Relaxed surfaces of YClTl2Sb4O12 (R-3)

Miller indices refer to the conventional cell with roughly a = 5.3 Å, c = 39.6 Å. A slab's termination, or an adsorbate's site, needn't be the most stable one. Unless it was free, the lattice is the bulk crystal's, which may come from another functional.

A (3 -2 -1 11) slab (7 Cl, 84 O, 28 Sb, 14 Tl and 7 Y atoms), relaxed in r2SCAN+rVV10 with the first 55 atoms held:
140
Lattice="13.9139 0 0 -4.9693 14.6832 0 0 0 26.8667" pbc="T T F"
Sb 1.988 10.722 11.333
O 7.148 0.18 11.446
O 3.611 11.957 11.444
O 0.484 9.497 11.544
O 3.361 9.399 11.749
O 6.518 11.815 11.743
Sb 11.926 1.222 11.894
Sb 4.969 10.502 11.864
Y -0.994 13.203 11.879
O -0.379 2.324 12.009
O 5.408 14.591 12.016
O 2.498 2.226 12.214
O 9.748 11.544 12.313
O 8.315 14.449 12.314
Sb 0.994 1.001 12.425
O 6.094 9.039 12.506
Tl 2.982 6.798 12.643
Tl 8.945 4.186 12.67
Cl 5.963 5.492 12.656
O 5.832 1.944 12.807
Sb -2.982 9.982 12.888
O -1.358 11.217 12.999
O -2.791 14.123 13
O 9.428 8.757 13.098
O -1.609 8.66 13.303
O 1.549 11.075 13.297
Sb 6.957 0.482 13.449
Sb 0 9.762 13.418
Y 7.951 12.463 13.433
O 8.566 1.584 13.563
O 0.439 13.851 13.57
O 11.443 1.486 13.768
O 4.778 10.804 13.867
O 3.346 13.709 13.868
Sb 9.939 0.261 13.979
O 1.125 8.299 14.06
Tl 3.975 3.446 14.224
Cl 0.994 4.752 14.21
Tl -1.988 6.058 14.197
O 0.863 1.204 14.361
Sb 5.963 9.242 14.442
O 7.586 10.477 14.553
O 6.154 13.383 14.554
O 4.459 8.017 14.653
O 7.336 7.92 14.858
O -3.42 10.335 14.851
Sb 8.945 9.022 14.972
Y 2.982 11.723 14.988
Sb -2.982 14.425 15.003
O 3.596 0.844 15.117
O 9.383 13.111 15.124
O 6.473 0.746 15.323
O -0.191 10.064 15.421
O -1.623 12.969 15.422
Sb 0 14.204 15.533
O 7.254 3.712 7.529
Tl 4.935 4.341 7.752
O -3.188 13.959 7.756
O 12.644 2.155 7.965
O -0.544 11.264 8.012
Tl 3.819 8.82 8.253
O -3.338 11.133 8.385
Sb -2.038 12.597 8.362
O 9.911 3.585 8.614
O 2.533 13.169 8.589
Y 0.334 0.64 8.727
O -0.423 13.68 8.683
Sb 8.125 2.705 8.79
O 2 2.258 8.853
Sb 0.943 12.251 8.874
O 9.472 1.116 8.982
O 6.702 1.316 9.032
Sb 11.159 2.186 9.122
Cl 5.638 6.77 9.143
O 5.746 12.946 9.112
O 1.891 10.561 9.373
Tl -0.874 8.419 9.457
Cl 1.878 7.098 9.601
Sb 6.913 11.682 9.833
O 8.609 12.757 9.843
O 8.243 10.23 9.901
O 12.227 0.691 10.005
O 5.496 10.272 9.981
Y 3.959 13.862 10.085
Sb 9.909 11.255 10.242
O 4.609 3.017 10.271
O -2.399 12.509 10.311
Sb 3.04 1.859 10.358
O 1.518 0.468 10.613
O 7.594 3.085 10.662
O 4.393 0.531 10.844
Sb 6.079 1.768 10.827
O -2.939 9.754 10.93
O 0.759 12.283 10.859
O 10.965 2.69 11.02
Tl 0.6 4.707 10.956
Tl 7.756 7.468 11.001
Cl -1.843 6.069 11.147
Tl -0.892 2.683 15.582
Tl 6.373 5.537 15.662
Cl 8.843 4.156 15.799
O 9.898 0.497 15.944
O 9.895 7.552 15.881
Sb 0.879 8.484 16.027
O 2.562 9.712 16.04
O 1.231 12.655 16.031
O -0.634 7.167 16.198
O 5.445 9.767 16.266
Sb 3.925 8.39 16.504
O 2.348 7.226 16.607
O 4.383 12.411 16.567
Sb 5.985 13.668 16.619
Y -1.99 11.06 16.734
O 8.641 9.564 16.871
O -3.516 14.677 16.886
O 12.624 0.016 16.952
O 7.288 12.172 17.04
Sb 8.981 13.244 17.028
Tl 7.799 1.858 17.348
Cl 4.709 3.187 17.392
O 0.077 14.367 17.507
Sb 9.712 8.082 17.762
O 0.277 8.912 17.846
O -3.748 12.004 17.758
O -2.5 9.141 17.876
O 4.918 7.996 18.043
Sb 1.04 12.655 18.003
Sb -1.163 7.545 18.058
Y 6.622 9.608 18.148
O 2.411 11.237 18.217
O 10.97 6.692 18.311
O -0.563 11.758 18.27
Sb 4.025 12.332 18.513
O 5.319 13.802 18.481
Tl 3.245 1.141 18.612
Tl 2.044 5.881 18.881
O 8.242 8.127 18.938
O 2.519 13.664 18.851
O 5.18 10.978 19.128
O -0.229 6.448 19.216

A (10-17) slab (6 Cl, 72 O, 24 Sb, 12 Tl and 6 Y atoms), relaxed in r2SCAN+rVV10 with the first 42 atoms held:
120
Lattice="10.5179 0 0 -2.6295 16.9909 0 0 0 25.9609" pbc="T T F"
Cl 0 1.374 11.204
Cl 5.259 1.374 11.204
O 0.955 8.449 11.529
O 6.214 8.449 11.529
O 1.962 5.717 11.603
O 7.221 5.717 11.603
O -1.641 15.077 12.12
O 3.618 15.077 12.12
Sb 2.629 7.464 12.159
Sb 7.888 7.464 12.159
O -0.73 12.314 12.156
O 4.529 12.314 12.156
O 3.574 9.239 12.515
O 8.833 9.239 12.515
Sb 0 14.152 12.635
Sb 5.259 14.152 12.635
Tl 0 4.189 12.839
Tl 5.259 4.189 12.839
O -0.974 6.787 12.939
O 4.285 6.787 12.939
Y 2.629 11.294 12.98
Y 7.888 11.294 12.98
O 0.974 15.8 13.022
O 6.233 15.8 13.022
Tl 2.629 1.408 13.122
Tl 7.888 1.408 13.122
Sb 0 8.436 13.326
Sb 5.259 8.436 13.326
O 1.684 13.348 13.446
O 6.943 13.348 13.446
O 1.641 7.51 13.841
O 6.9 7.51 13.841
O 0.73 10.274 13.805
O 5.989 10.274 13.805
Sb 2.629 15.124 13.802
Sb 7.888 15.124 13.802
O -0.955 14.139 14.432
O 4.304 14.139 14.432
O -1.962 16.871 14.358
O 3.297 16.871 14.358
Cl 2.629 4.223 14.757
Cl 7.888 4.223 14.757
O 4.943 3.328 7.453
O -0.44 3.245 7.624
O 9.175 6.036 8.198
O 3.921 6.07 8.196
Cl -0.037 15.825 8.262
Sb 0.078 4.694 8.634
Sb 5.35 4.705 8.585
O 1.863 9.439 8.642
O 7.119 9.454 8.65
O 0.989 12.132 8.574
O 6.245 12.142 8.579
Tl 3.252 1.794 8.758
Tl 8.472 1.805 8.78
O 6.4 6.447 8.913
O 1.128 6.452 8.927
O 1.825 4.036 9.237
Sb 2.508 11.097 9.235
Sb 7.769 11.112 9.241
O 7.09 4.022 9.257
O -1.727 12.788 9.323
O 3.536 12.77 9.296
Y 5.354 8.345 9.453
Y 0.091 8.352 9.457
Tl 2.571 15.62 9.593
Tl 7.94 15.725 9.619
Sb 8.031 5.649 9.773
Sb 2.779 5.658 9.762
O -0.952 10.425 9.856
O 4.305 10.415 9.862
Sb -0.059 12.271 10.208
Sb 5.192 12.259 10.215
O 4.369 4.606 10.288
O 9.622 4.619 10.333
O 8.674 7.498 10.346
O 3.419 7.503 10.35
O 0.632 13.998 10.783
O 5.832 14.015 10.753
O 1.604 11.284 10.969
O 6.86 11.292 10.973
O -1.604 11.304 14.992
O 3.658 11.296 14.988
O -0.632 8.589 15.178
O 4.686 8.573 15.208
O 3.525 0.978 15.627
O 1.844 15.089 15.615
O 7.099 15.085 15.611
O 8.778 0.99 15.673
Sb 5.326 10.328 15.745
Sb 0.059 10.317 15.753
O 0.952 12.163 16.105
O 6.213 12.172 16.098
Sb 2.487 16.938 16.188
Sb 7.738 16.93 16.199
Tl 2.578 6.863 16.342
Tl 7.947 6.968 16.368
Y -0.091 14.235 16.504
Y 5.164 14.242 16.508
O 1.727 9.8 16.638
O 0.804 1.561 16.724
O 6.057 1.575 16.704
O 6.982 9.818 16.665
Sb 2.749 11.475 16.72
Sb 8.01 11.49 16.726
O -1.128 16.135 17.034
O 4.117 16.14 17.048
Tl 4.676 3.791 17.181
Tl 9.895 3.803 17.203
Sb 2.551 0.903 17.327
O -1.863 13.148 17.319
O 3.399 13.134 17.311
Sb 7.797 0.892 17.376
O 4.273 10.446 17.382
O -0.989 10.455 17.387
Cl 0.037 6.762 17.699
O 6.597 16.518 17.764
O 1.343 16.551 17.762
O 3.07 2.352 18.337
O 8.204 2.269 18.508

A (11-23) slab (5 Cl, 60 O, 20 Sb, 10 Tl and 5 Y atoms), relaxed in r2SCAN+rVV10 with the first 39 atoms held:
100
Lattice="9.1088 0 0 -1.5181 13.5156 0 0 0 28.9139" pbc="T T F"
O 7.585 9.529 12.338
Sb 0 13.385 12.359
Sb 6.073 13.357 12.354
O 4.684 9.487 12.549
O 1.394 9.485 12.559
O 0.177 7.215 12.808
O 5.887 7.212 12.823
Tl 4.554 2.793 12.939
O 3.045 7.153 13.123
O -0.008 0.736 13.212
Cl 1.518 3.944 13.167
Tl 7.591 5.095 13.396
O 2.86 0.673 13.526
O 6.258 0.676 13.512
O 0.124 11.919 13.776
O 5.943 11.917 13.785
Sb 1.518 8.019 13.976
Sb 4.554 8.047 13.981
O 3.042 11.875 13.996
Y 7.591 10.446 14.457
O 3.031 9.017 14.918
Sb 1.518 12.845 14.933
Sb 4.554 12.874 14.938
O 0.13 8.975 15.129
O 5.948 8.974 15.138
O 1.333 6.701 15.402
O 4.731 6.703 15.388
Tl 0 2.282 15.518
Cl 6.073 3.433 15.747
O 7.599 6.641 15.702
O 4.546 0.224 15.791
Tl 3.036 4.584 15.975
O 1.703 0.165 16.091
O 7.414 0.162 16.105
O 1.388 11.405 16.364
O 4.679 11.407 16.355
Sb 0 7.536 16.56
Sb 6.073 7.507 16.555
O 7.596 11.364 16.576
Tl 7.565 7.769 7.607
O 0.079 9.714 7.658
O 5.971 9.73 7.66
O 3.032 8.818 7.793
O 0.156 12.801 8.667
O 5.918 12.836 8.68
O 3.039 12.644 8.821
Sb 1.475 9.403 8.871
Sb 4.579 9.412 8.877
Y 7.583 11.44 9.118
Sb 3.033 0.029 9.721
Sb 6.063 0.057 9.721
O 3.027 10.208 9.88
O 1.254 7.847 10.023
O 4.805 7.851 10.028
O 4.54 1.307 10.072
O 0.181 10.197 10.229
O 5.888 10.187 10.231
O 7.597 7.796 10.432
Tl -0.154 3.191 10.658
Cl 6.088 4.492 10.66
O 1.822 1.132 10.852
O 7.284 1.139 10.876
Tl 3.254 5.669 10.904
O 1.484 12.419 11.332
O 4.585 12.423 11.317
Sb 0.003 8.595 11.404
Sb 6.076 8.577 11.401
O 7.593 12.427 11.378
Y 3.036 10.928 12.038
Y 3.042 9.97 16.958
O 7.585 8.473 17.473
Sb 0 12.316 17.538
Sb 6.069 12.286 17.533
O 1.481 8.494 17.572
O 4.598 8.477 17.567
O 0.363 6.248 18.006
O 5.726 6.231 18.018
Cl 1.462 2.851 18.24
Tl 7.661 4.268 18.309
Tl 4.627 1.643 18.351
O 7.578 13.186 18.402
O 0.141 10.729 18.693
O 5.925 10.711 18.698
O 3.049 6.092 18.85
O 1.238 13.043 18.93
O 4.782 13.005 18.868
O 3.027 10.714 19.049
Sb 1.524 7.351 19.2
Sb 4.57 7.351 19.205
Y 7.59 9.582 20.023
O 3.045 8.293 20.055
Sb 1.465 11.466 20.098
Sb 4.594 11.48 20.097
O 0.133 8.039 20.229
O 5.956 8.037 20.238
Cl 6.878 2.315 20.365
Tl 0.407 1.235 20.515
O 3.027 12.113 21.127
O 0.155 10.901 21.281
O 5.905 10.917 21.279

A (3-1-24) slab (7 Cl, 84 O, 28 Sb, 14 Tl and 7 Y atoms), relaxed in r2SCAN+rVV10 with the first 54 atoms held:
140
Lattice="13.9139 0 0 -1.9877 13.4546 0 0 0 28.9599" pbc="T T F"
O 10.438 9.797 12.12
Sb 5.963 10.821 12.075
O 4.421 12.08 12.533
Sb 8.945 10.947 12.636
O 4.616 1.318 12.703
O -0.137 9.905 12.739
Y 0 0 12.784
O 12.063 3.55 12.829
Cl 5.963 6.727 12.784
Sb 2.982 2.508 12.932
O 7.31 12.137 12.865
O 7.505 1.375 13.035
O 1.489 3.657 13.448
Sb 5.963 2.634 13.492
Tl 8.945 5.669 13.549
O 10.738 1.479 13.638
O 2.619 10.051 13.583
O 10.133 12.269 13.626
O 4.338 3.697 13.681
Tl 11.926 8.079 13.714
O 5.468 10.091 13.816
Sb 0.994 11.114 13.771
O -0.548 12.373 14.229
Sb 3.975 11.24 14.332
O 13.56 1.611 14.399
O 8.808 10.198 14.435
Y 8.945 0.294 14.48
O 7.094 3.844 14.525
Cl 0.994 7.021 14.48
Sb 11.926 2.801 14.628
O 2.341 12.431 14.561
O 2.536 1.669 14.731
O 10.433 3.951 15.144
Sb 0.994 2.928 15.189
Tl 3.975 5.963 15.246
O 5.769 1.773 15.334
O 11.564 10.344 15.279
O 5.164 12.562 15.322
O 13.282 3.991 15.377
Tl 6.957 8.373 15.411
O 0.499 10.385 15.512
Sb 9.939 11.408 15.467
O 8.397 12.667 15.925
Sb -0.994 11.534 16.028
O 8.591 1.905 16.095
O 3.839 10.492 16.131
Y 3.975 0.587 16.176
O 2.124 4.137 16.221
Cl 9.939 7.315 16.176
Sb 6.957 3.095 16.324
O 11.286 12.724 16.257
O 11.48 1.962 16.427
O 5.464 4.244 16.84
Sb 9.939 3.221 16.885
O 1.25 9.41 7.405
O 6.713 11.06 8.009
Tl -0.198 7.652 8.143
O 3.996 9.501 8.245
O 11.737 0.405 8.609
Sb 2.207 10.24 8.738
O 9.944 10.609 8.892
Sb 5.241 10.712 9.125
Y 8.341 12.248 9.172
O 0.851 11.595 9.326
O 3.551 11.745 9.319
O 0.613 0.474 9.474
Cl 2.057 6.214 9.549
O 3.56 1.001 9.625
Sb 12.882 1.555 9.56
O 0.431 2.973 9.7
O 11.584 2.963 9.989
Sb 1.952 1.784 10.128
O -1.284 9.559 10.051
O 6.755 0.994 10.199
Tl 4.728 5.01 10.343
Tl 7.711 7.578 10.384
O 1.64 9.425 10.448
Sb 11.008 10.585 10.431
O 6.302 11.859 10.405
O 5.06 9.64 10.785
O 9.627 0.998 10.942
Sb 0.136 10.681 10.906
Y 2.967 13.311 10.883
Cl 10.373 6.835 11.026
O 9.504 11.928 11.036
O 2.921 3.259 11.107
Sb 7.927 2.008 11.242
O -1.565 11.826 11.197
O 12.526 1.095 11.45
Sb 10.927 2.333 11.74
O 6.509 3.341 11.735
O 9.255 3.396 11.733
Tl 0.024 5.221 11.717
O 7.617 9.749 11.857
O 1.757 1.171 12.01
O 1.241 11.987 11.98
Tl 2.963 7.861 12.118
Tl 12.938 6.181 16.842
O 0.23 12.871 16.95
O 0.746 2.055 16.98
O 8.285 4.292 17.103
Tl 1.964 8.821 17.243
O 6.647 10.646 17.227
O 9.392 10.701 17.225
Sb 4.974 11.708 17.219
O 3.376 12.946 17.51
Sb 7.975 12.034 17.718
O 3.553 2.216 17.763
O 6.397 2.114 17.924
Cl 5.529 7.207 17.934
O -0.934 10.783 17.853
O 6.275 13.044 18.018
Y 12.935 0.731 18.077
Sb 1.852 3.361 18.054
O 10.842 4.402 18.175
Sb 4.893 3.456 18.529
O 0.348 4.617 18.512
O 9.6 2.183 18.555
Tl 8.191 6.463 18.576
Tl 11.174 9.031 18.617
Sb 0.036 12.257 18.832
O 9.146 13.048 18.761
O 3.271 4.483 18.909
O 4.318 11.078 18.971
O 1.557 11.069 19.26
O -1.572 13.041 19.335
Cl -0.07 7.828 19.41
Sb 3.019 12.487 19.4
O 3.362 0.113 19.486
O 12.351 2.297 19.641
O 1.137 2.447 19.634
Y 7.56 1.794 19.787
Sb 10.661 3.33 19.835
O 5.958 3.433 20.068
Sb -0.219 3.801 20.222
O 6.152 0.183 20.351
O 11.906 4.54 20.715
Tl 2.185 6.39 20.817
O 9.189 2.982 20.95
O 0.738 4.632 21.555
